Relaxed surfaces of RbTcO4 (I41/a)

Miller indices refer to the conventional cell with roughly a = 5.8 Å, c = 13.5 Å. A slab's termination, or an adsorbate's site, needn't be the most stable one. Unless it was free, the lattice is the bulk crystal's, which may come from another functional.

A (001) slab (16 O, 4 Rb and 4 Tc atoms), relaxed in r2SCAN:
24
Lattice="5.8406 0 0 0 5.8406 0 0 0 27.717" pbc="T T F"
O 5.145 0.253 8.022
O 0.696 2.668 8.022
Rb 2.92 4.38 8.916
Tc 0 1.46 9.01
O 1.24 0.752 9.972
O 4.6 2.168 9.972
O 1.251 3.725 11.212
O 4.589 5.036 11.212
Rb 2.92 1.46 12.239
Tc 0 4.38 12.186
O 5.192 3.137 13.172
O 0.648 5.624 13.172
O 2.272 3.137 14.545
O 3.569 5.624 14.545
Rb 0 1.46 15.478
Tc 2.92 4.38 15.531
O 4.172 3.725 16.505
O 1.669 5.036 16.505
O 4.161 0.752 17.745
O 1.68 2.168 17.745
Tc 2.92 1.46 18.707
Rb 0 4.38 18.801
O 2.225 0.253 19.695
O 3.616 2.668 19.695

A (101) slab (16 O, 4 Rb and 4 Tc atoms), relaxed in r2SCAN:
24
Lattice="5.8406 0 0 -2.9203 7.1905 0 0 0 25.2401" pbc="T T F"
Rb 4.425 1.482 8.193
O 0.386 3.701 8.164
O 2.028 5.929 8.488
O 2.024 0.069 9.033
Tc 1.488 4.479 9.215
O 2.832 3.437 9.474
O 0.2 1.53 10.534
Tc 1.461 0.365 10.618
O 0.738 4.828 10.721
O -2.076 6.121 11.328
O 2.761 0.961 11.567
Rb 4.379 3.364 12.038
Rb 1.462 6.273 13.202
O 0.16 1.485 13.673
O 2.076 3.516 13.912
O -0.738 4.809 14.52
Tc 1.46 2.081 14.622
O 2.72 0.917 14.706
O 3.008 6.2 15.766
Tc -1.488 5.158 16.025
O 0.897 2.377 16.208
O 3.813 3.708 16.752
Rb 4.336 0.964 17.047
O -0.386 5.936 17.076

A (112) slab (24 O, 6 Rb and 6 Tc atoms), relaxed in r2SCAN:
36
Lattice="7.7609 0 0 0 8.2598 0 0 0 26.2095" pbc="T T F"
O 5.658 3.497 7.99
O 1.38 3.871 8.762
O 3.516 5.636 9.078
O 0.906 6.569 9.395
Rb 1.816 1.124 9.645
Tc 5.78 3.019 9.605
Tc 1.954 5.221 9.633
O 6.799 1.63 9.709
Rb 5.865 7.06 9.721
O 4.219 2.579 10.189
O 6.403 4.321 10.545
O 2.013 4.818 11.305
O 3.466 7.727 11.404
O 6.92 7.915 12.257
O 1.287 1.442 12.515
O 6.445 2.313 13.035
Rb 3.63 3.155 13.056
Tc 3.604 7.274 13.054
Tc 7.523 0.986 13.155
Rb 7.496 5.105 13.153
O 4.681 5.947 13.175
O 2.079 6.818 13.695
O 4.206 0.345 13.952
O 7.661 0.533 14.805
O 1.353 3.442 14.905
O 4.723 3.938 15.664
O 6.908 5.681 16.02
Rb 5.261 1.2 16.489
O 4.328 6.63 16.501
Tc 1.411 3.039 16.577
Tc 5.347 5.24 16.604
Rb 1.549 7.136 16.565
O 2.46 1.691 16.815
O 7.61 2.624 17.132
O 1.985 4.389 17.448
O 5.469 4.763 18.22

A (114) slab (32 O, 8 Rb and 8 Tc atoms), relaxed in r2SCAN:
48
Lattice="8.2598 0 0 4.1299 10.5546 0 0 0 26.9589" pbc="T T F"
O 8.64 4.836 8.029
O 5.907 4.343 8.396
O 9.031 9.113 8.69
Rb 3.108 4.804 8.98
Tc 7.286 5.134 9.031
O 6.976 6.814 9.116
O 9.953 7.013 10.282
Tc 9.461 8.667 10.262
Rb 5.353 8.693 10.434
O 4.351 1.587 10.544
O 7.626 4.51 10.603
O 10.808 9.626 10.755
O 1.705 0.885 11.11
O 4.691 5.863 11.155
O 8.126 8.905 11.327
Rb 7.144 1.8 11.531
O 2.607 3.498 11.525
Tc 3.045 1.838 11.612
Tc 5.102 5.467 12.774
Rb 9.21 5.537 12.797
O 5.539 3.813 12.9
O 3.514 1.397 13.203
O 4.508 8.874 13.173
O 6.427 6.443 13.25
O 10.093 8.202 13.709
O 8.876 2.694 13.756
O 3.752 5.771 13.786
O 6.851 0.277 14.059
Rb 7.309 9.108 14.162
Tc 11.418 9.178 14.185
Tc 1.084 2.252 15.347
O 1.522 0.592 15.434
Rb 5.245 2.29 15.428
O 8.394 5.74 15.632
O 2.425 3.205 15.849
O 3.569 8.782 15.804
O 5.712 5.019 16.204
O 8.039 2.504 16.415
O 8.893 10.136 16.356
Rb 2.906 5.952 16.525
Tc 7.059 5.978 16.697
O 6.566 7.632 16.677
O 9.544 7.831 17.843
Tc 9.234 9.512 17.928
Rb 5.152 9.841 17.979
O 7.489 5.532 18.269
O 10.613 10.302 18.563
O 7.88 9.81 18.93
